Relaxed point defects in GeTi2Al5 (Cmmm)

Each is one defect in a periodic cell, named by the atoms that it adds and removes. Nearby atoms may have rearranged, and its site needn't be the most stable one. Unless it was free, the lattice is the bulk crystal's, which may come from another functional.

One Ti vacancy (Al40Ge8Ti15), relaxed in PBEsol:
63
Lattice="0 10.6945 0 -8.641 -5.3472 5.3485 -17.2821 0 21.394" pbc="T T T"
Al -2.152 4.008 1.346
Al -2.152 6.686 1.346
Al -4.274 0 2.674
Ti -4.304 2.668 2.674
Al -4.314 5.347 2.674
Ti -4.304 8.027 2.674
Ge -4.321 2.674 5.348
Ge -4.321 8.021 5.348
Ge -8.641 0 5.357
Ge -8.641 5.347 5.41
Ti -4.335 5.347 5.36
Al -6.489 -1.339 6.695
Al -6.489 1.339 6.695
Al -6.488 4 6.671
Al -6.488 6.694 6.671
Ti -8.641 0 8.023
Al -8.641 2.8 8.023
Al -8.641 7.894 8.023
Al -10.793 -1.339 9.351
Al -10.793 1.339 9.351
Al -10.794 4 9.375
Al -10.794 6.694 9.375
Ge -8.641 5.347 10.635
Ge -8.641 0 10.688
Ti -12.947 5.347 10.685
Al -10.804 1.338 12.041
Al -10.801 4.015 12.049
Al -10.801 6.68 12.049
Al -10.804 9.356 12.041
Ti -12.978 -2.668 13.371
Al -13.008 0 13.371
Ti -12.978 2.668 13.371
Al -12.968 5.347 13.371
Al -15.13 -4.008 14.699
Al -15.129 -1.347 14.723
Al -15.129 1.347 14.723
Al -15.13 4.008 14.699
Ti -12.976 0 16.034
Ge -12.962 2.674 16.045
Ge -12.962 8.021 16.045
Ti -17.282 -2.654 16.051
Ti -17.282 2.654 16.051
Al -15.122 1.333 17.397
Al -15.119 4.009 17.389
Al -15.119 6.686 17.389
Al -15.122 9.362 17.397
Al -17.282 -2.669 18.72
Ti -17.282 0 18.72
Al -17.282 2.669 18.72
Ti -17.282 5.347 18.72
Al -19.442 -1.333 20.042
Al -19.442 1.333 20.042
Al -19.445 -4.009 20.05
Al -19.445 4.009 20.05
Ti -21.589 0 21.406
Ti -17.282 2.654 21.389
Ti -17.282 8.04 21.389
Al -19.435 1.347 22.716
Al -19.435 9.348 22.716
Al -23.763 -4.015 25.391
Al -23.76 -1.338 25.399
Al -23.76 1.338 25.399
Al -23.763 4.015 25.391

One Al vacancy (Al39Ge8Ti16), relaxed in PBEsol:
63
Lattice="0 10.6945 0 -8.641 -5.3472 5.3485 -17.2821 0 21.394" pbc="T T T"
Ti -0.001 8.037 0
Al -2.159 1.334 1.339
Al -2.16 6.688 1.345
Al -2.148 9.364 1.347
Al -4.319 -0.005 2.677
Ti -4.322 2.675 2.678
Ti -4.319 8.02 2.69
Al -6.486 -1.347 4.022
Al -6.475 4.02 4.022
Al -6.481 6.684 4.106
Ge -8.625 0.017 5.353
Ge -4.337 2.656 5.353
Ge -8.501 5.413 5.41
Ge -4.46 7.955 5.41
Al -6.481 1.337 6.691
Al -6.473 4.156 6.703
Al -6.489 9.212 6.703
Ti -8.639 -0.012 8.023
Al -8.629 2.67 8.021
Al -8.618 7.997 7.995
Ti -8.682 5.326 8.055
Al -10.789 -1.348 9.34
Al -10.814 1.333 9.358
Al -10.822 3.995 9.368
Al -10.802 6.674 9.353
Ti -12.916 -0.039 10.671
Ge -8.64 0.003 10.696
Ti -8.64 2.679 10.695
Ti -12.96 5.331 10.697
Ti -8.638 8.022 10.684
Al -10.799 -1.338 12.029
Al -10.802 1.339 12.036
Al -10.814 4.004 12.044
Al -10.801 6.68 12.042
Al -12.984 0.024 13.344
Ti -12.964 -2.662 13.371
Ti -12.92 2.695 13.403
Al -12.973 5.351 13.369
Al -15.122 1.337 14.508
Al -15.122 -4.01 14.7
Al -15.126 -1.32 14.694
Al -15.118 3.994 14.694
Ti -12.964 -0.001 16.032
Ti -12.963 5.342 16.043
Ge -12.962 8.018 16.045
Ge -17.266 0.006 16.056
Ge -12.978 2.668 16.056
Al -15.122 1.337 17.373
Al -15.121 4.008 17.393
Al -15.122 6.684 17.39
Al -15.123 9.36 17.393
Al -17.284 -2.668 18.723
Ti -17.284 0.001 18.736
Al -17.272 2.671 18.711
Ti -17.281 5.346 18.724
Al -19.442 -4 20.05
Al -19.454 4.022 20.037
Al -19.421 -1.321 20.065
Al -19.429 1.341 20.055
Ti -17.328 2.712 21.368
Al -19.444 4.012 22.726
Al -21.613 5.35 24.06
Al -23.763 1.337 25.401

One Ge vacancy (Al40Ge7Ti16), relaxed in PBEsol:
63
Lattice="0 10.6945 0 -8.641 -5.3472 5.3485 -17.2821 0 21.394" pbc="T T T"
Ti 0 2.781 0
Ge 0 5.347 0
Ti 0 7.914 0
Al -2.075 1.322 1.327
Al -2.075 9.372 1.327
Al -2.166 4.01 1.35
Al -2.166 6.685 1.35
Ti -4.321 -2.674 2.674
Al -4.288 0 2.665
Ti -4.321 2.674 2.674
Ge -4.356 2.686 5.348
Ti -4.352 5.347 5.348
Ge -4.356 8.009 5.348
Al -6.475 1.338 6.699
Al -6.566 4.025 6.675
Al -6.566 6.669 6.675
Al -6.475 9.357 6.699
Al -8.641 -2.694 8.001
Ti -8.641 0 8.037
Al -8.641 2.694 8.001
Ti -8.641 5.347 8.126
Al -10.809 -4.003 9.352
Al -10.814 -1.335 9.355
Al -10.814 1.335 9.355
Al -10.809 4.003 9.352
Ge -8.641 0 10.697
Ti -8.641 2.661 10.697
Ti -12.96 5.347 10.697
Ge -8.641 5.347 10.697
Ti -8.641 8.034 10.697
Al -10.814 -1.335 12.039
Al -10.814 1.335 12.039
Al -10.809 4.003 12.042
Al -10.809 6.691 12.042
Ti -12.962 -2.674 13.371
Al -12.994 0 13.362
Ti -12.962 2.674 13.371
Al -12.929 5.347 13.381
Al -15.114 -1.344 14.7
Al -15.114 1.344 14.7
Al -15.109 4.012 14.703
Al -15.109 6.683 14.703
Ti -12.964 0 16.045
Al -15.114 1.344 17.391
Al -15.109 4.012 17.388
Al -15.109 6.683 17.388
Al -15.114 9.351 17.391
Ti -17.282 0 18.616
Al -17.282 -2.653 18.741
Al -17.282 2.653 18.741
Ti -17.282 5.347 18.705
Al -19.448 -4.01 20.044
Al -19.448 4.01 20.044
Al -19.357 -1.322 20.067
Al -19.357 1.322 20.067
Ge -21.567 -2.662 21.394
Ti -21.571 0 21.394
Ge -21.567 2.662 21.394
Al -21.635 5.347 24.078
Al -23.848 -4.025 25.416
Al -23.757 -1.338 25.392
Al -23.757 1.338 25.392
Al -23.848 4.025 25.416
